Relaxed structures from a DFT study of C at the (10-13)[1-210] symmetric tilt grain boundary in hcp Ru

They can include metastable forms and reference structures, such as a clean host or a free molecule. Learned potentials proposed many of the starting structures, and made any amorphous part.

A bicrystal and its third vector (CRu132), relaxed in r2SCAN:
133
Lattice="8.1123 0 0 4.0562 8.2173 0 0 0 27.0067" pbc="T T T"
Ru 2.029 3.548 0
Ru 7.435 3.548 0
Ru 4.732 3.551 0
Ru 4.732 7.321 0
Ru 7.434 7.318 0
Ru 10.142 7.318 0
Ru 2.028 1.069 1.258
Ru 4.732 1.07 1.257
Ru 7.436 1.069 1.258
Ru 3.379 5.483 1.334
Ru 6.085 5.483 1.334
Ru 8.788 5.485 1.333
Ru 3.38 3.079 2.327
Ru 6.084 3.078 2.327
Ru 8.788 3.08 2.325
Ru 4.732 7.539 2.619
Ru 7.436 7.54 2.619
Ru 10.14 7.54 2.619
Ru 4.732 5.099 3.574
Ru 7.436 5.099 3.577
Ru 10.14 5.099 3.577
Ru 2.028 1.345 3.842
Ru 4.732 1.344 3.842
Ru 7.436 1.345 3.842
Ru 6.084 7.103 4.818
Ru 8.788 7.102 4.818
Ru 11.492 7.103 4.818
Ru 3.38 3.335 5.005
Ru 6.084 3.335 5.005
Ru 8.788 3.337 5.002
Ru 0.676 0.892 6.034
Ru 3.379 0.889 6.037
Ru 6.085 0.889 6.037
Ru 4.732 5.328 6.231
Ru 7.436 5.327 6.231
Ru 10.141 5.327 6.231
Ru 4.732 2.888 7.249
Ru 2.029 2.887 7.252
Ru 7.435 2.887 7.251
Ru 6.082 7.325 7.445
Ru 8.788 7.324 7.441
Ru 11.495 7.325 7.445
Ru 3.382 4.879 8.478
Ru 6.082 4.879 8.478
Ru 8.788 4.88 8.472
Ru 0.676 1.114 8.662
Ru 3.38 1.112 8.663
Ru 6.085 1.112 8.663
Ru 4.732 6.881 9.643
Ru 7.432 6.871 9.635
Ru 10.144 6.871 9.636
Ru 2.028 3.117 9.906
Ru 4.732 3.121 9.9
Ru 7.436 3.117 9.906
Ru 2.017 0.693 10.864
Ru 4.732 0.698 10.863
Ru 7.447 0.693 10.864
Ru 3.394 5.131 11.148
Ru 6.07 5.131 11.148
Ru 8.788 5.112 11.1
Ru 3.379 2.72 12.16
Ru 6.084 2.72 12.16
Ru 8.788 2.711 12.158
Ru 4.733 7.144 12.235
Ru 7.424 7.137 12.2
Ru 10.153 7.138 12.2
Ru 2.026 0.868 13.504
Ru 4.732 0.919 13.503
Ru 7.437 0.868 13.503
Ru 4.732 4.661 13.503
Ru 7.422 4.653 13.504
Ru 10.154 4.653 13.504
C 8.788 6.234 13.503
Ru 3.379 2.719 14.848
Ru 6.085 2.719 14.848
Ru 8.788 2.71 14.849
Ru 4.731 7.145 14.772
Ru 7.423 7.138 14.807
Ru 10.152 7.138 14.807
Ru 3.394 5.13 15.859
Ru 6.07 5.13 15.858
Ru 8.788 5.112 15.906
Ru 2.017 0.693 16.143
Ru 4.732 0.698 16.145
Ru 7.446 0.693 16.143
Ru 2.028 3.117 17.101
Ru 4.732 3.121 17.107
Ru 7.436 3.117 17.1
Ru 4.732 6.88 17.363
Ru 7.432 6.87 17.372
Ru 10.144 6.87 17.372
Ru 0.675 1.115 18.346
Ru 3.379 1.112 18.344
Ru 6.084 1.112 18.344
Ru 3.381 4.878 18.529
Ru 6.082 4.878 18.529
Ru 8.788 4.879 18.536
Ru 6.081 7.325 19.561
Ru 8.788 7.325 19.565
Ru 11.494 7.325 19.561
Ru 2.029 2.887 19.756
Ru 4.732 2.888 19.758
Ru 7.435 2.887 19.755
Ru 4.732 5.329 20.776
Ru 7.436 5.328 20.776
Ru 10.14 5.328 20.776
Ru 0.676 0.891 20.975
Ru 3.379 0.888 20.971
Ru 6.085 0.888 20.972
Ru 3.38 3.335 22.001
Ru 6.084 3.335 22.001
Ru 8.788 3.338 22.004
Ru 6.085 7.103 22.189
Ru 8.789 7.102 22.189
Ru 11.492 7.103 22.189
Ru 2.028 1.346 23.166
Ru 4.732 1.345 23.165
Ru 7.436 1.346 23.166
Ru 4.732 5.099 23.433
Ru 7.437 5.099 23.431
Ru 10.14 5.099 23.431
Ru 4.732 7.539 24.388
Ru 7.436 7.54 24.388
Ru 10.14 7.54 24.388
Ru 3.38 3.079 24.68
Ru 6.084 3.079 24.68
Ru 8.788 3.08 24.682
Ru 2.028 1.069 25.749
Ru 7.436 1.069 25.749
Ru 3.379 5.483 25.673
Ru 6.085 5.483 25.673
Ru 8.788 5.485 25.674
Ru 4.732 1.07 25.751

A bicrystal and its third vector (CRu88), relaxed in r2SCAN:
89
Lattice="5.4082 0 -0.0001 1.352 8.2173 0 -0.0003 0.0001 27.0257" pbc="T T T"
Ru 2.029 3.547 0.001
Ru 4.73 3.549 0.003
Ru 2.027 7.319 0.002
Ru 4.733 7.32 0.001
Ru 2.03 1.072 1.257
Ru 4.734 1.072 1.257
Ru 3.38 5.485 1.334
Ru 6.086 5.483 1.333
Ru 0.677 3.081 2.33
Ru 3.379 3.081 2.328
Ru 2.028 7.541 2.62
Ru 4.732 7.541 2.62
Ru 2.028 5.1 3.577
Ru 4.733 5.1 3.576
Ru 2.028 1.346 3.844
Ru 4.733 1.346 3.843
Ru 3.381 7.105 4.817
Ru 6.084 7.104 4.817
Ru 0.676 3.338 5.006
Ru 3.381 3.338 5.006
Ru 0.677 0.891 6.038
Ru 3.38 0.89 6.037
Ru 2.027 5.329 6.231
Ru 4.733 5.33 6.232
Ru 2.028 2.889 7.254
Ru 4.733 2.89 7.252
Ru 3.38 7.324 7.445
Ru 6.084 7.328 7.441
Ru 3.381 4.882 8.474
Ru 6.084 4.881 8.478
Ru 0.676 1.116 8.666
Ru 3.379 1.114 8.666
Ru 2.032 6.879 9.64
Ru 4.728 6.879 9.638
Ru 2.026 3.125 9.9
Ru 4.734 3.119 9.909
Ru 2.027 0.714 10.866
Ru 4.733 0.697 10.869
Ru 3.38 5.129 11.135
Ru 6.084 5.116 11.106
Ru 0.679 2.707 12.17
Ru 3.376 2.721 12.161
Ru 2.051 7.138 12.209
Ru 4.707 7.137 12.207
Ru 2.031 0.868 13.514
Ru 4.726 0.913 13.515
Ru 2.057 4.651 13.514
Ru 4.704 4.66 13.515
C 6.085 6.237 13.513
Ru 2.05 7.136 14.819
Ru 4.706 7.137 14.82
Ru 0.679 2.707 14.859
Ru 3.376 2.72 14.867
Ru 3.38 5.128 15.894
Ru 6.083 5.116 15.922
Ru 2.026 0.714 16.163
Ru 4.733 0.697 16.159
Ru 2.025 3.125 17.129
Ru 4.733 3.119 17.121
Ru 2.031 6.879 17.388
Ru 4.727 6.879 17.391
Ru 0.675 1.116 18.363
Ru 3.379 1.114 18.363
Ru 3.38 4.882 18.555
Ru 6.083 4.881 18.55
Ru 3.379 7.324 19.583
Ru 6.084 7.328 19.587
Ru 2.028 2.89 19.776
Ru 4.732 2.89 19.777
Ru 2.026 5.329 20.797
Ru 4.731 5.33 20.797
Ru 0.677 0.891 20.991
Ru 3.379 0.89 20.992
Ru 0.675 3.337 22.022
Ru 3.38 3.337 22.022
Ru 3.38 7.105 22.212
Ru 6.083 7.103 22.211
Ru 2.027 1.346 23.185
Ru 4.732 1.346 23.186
Ru 2.027 5.1 23.452
Ru 4.733 5.1 23.453
Ru 2.027 7.541 24.409
Ru 4.731 7.541 24.409
Ru 0.676 3.081 24.699
Ru 3.379 3.081 24.702
Ru 3.379 5.485 25.694
Ru 6.085 5.484 25.695
Ru 2.028 1.072 25.771
Ru 4.731 1.071 25.771

A bicrystal and its third vector (CRu44), relaxed in r2SCAN:
45
Lattice="2.7041 0 0 -1.3521 8.2173 0 -0.0001 0 27.1052" pbc="T T T"
Ru 2.028 3.55 0
Ru -0.676 7.322 0
Ru 2.028 1.071 1.257
Ru 0.676 5.483 1.333
Ru 0.676 3.08 2.33
Ru -0.676 7.542 2.618
Ru -0.676 5.103 3.57
Ru 2.028 1.348 3.841
Ru 0.676 7.106 4.816
Ru 0.676 3.338 5.006
Ru 0.676 0.888 6.039
Ru -0.676 5.328 6.225
Ru 2.028 2.891 7.248
Ru 0.676 7.326 7.441
Ru 0.676 4.88 8.472
Ru 0.676 1.11 8.671
Ru -0.676 6.884 9.638
Ru 2.028 3.122 9.896
Ru 2.028 0.728 10.874
Ru 0.676 5.106 11.081
Ru 0.676 2.689 12.183
Ru -0.676 7.097 12.214
Ru 2.028 0.919 13.553
Ru -0.676 4.666 13.553
C 0.676 6.272 13.553
Ru 0.676 2.689 14.923
Ru -0.676 7.097 14.892
Ru 0.676 5.106 16.025
Ru 2.028 0.728 16.232
Ru 2.028 3.122 17.21
Ru -0.676 6.884 17.468
Ru 0.676 1.11 18.434
Ru 0.676 4.88 18.634
Ru 0.676 7.326 19.665
Ru 2.028 2.891 19.858
Ru -0.676 5.328 20.88
Ru 0.676 0.888 21.066
Ru 0.676 3.338 22.099
Ru 0.676 7.106 22.29
Ru 2.028 1.348 23.265
Ru -0.676 5.103 23.535
Ru -0.676 7.542 24.488
Ru 0.676 3.08 24.776
Ru 2.028 1.071 25.849
Ru 0.676 5.483 25.773
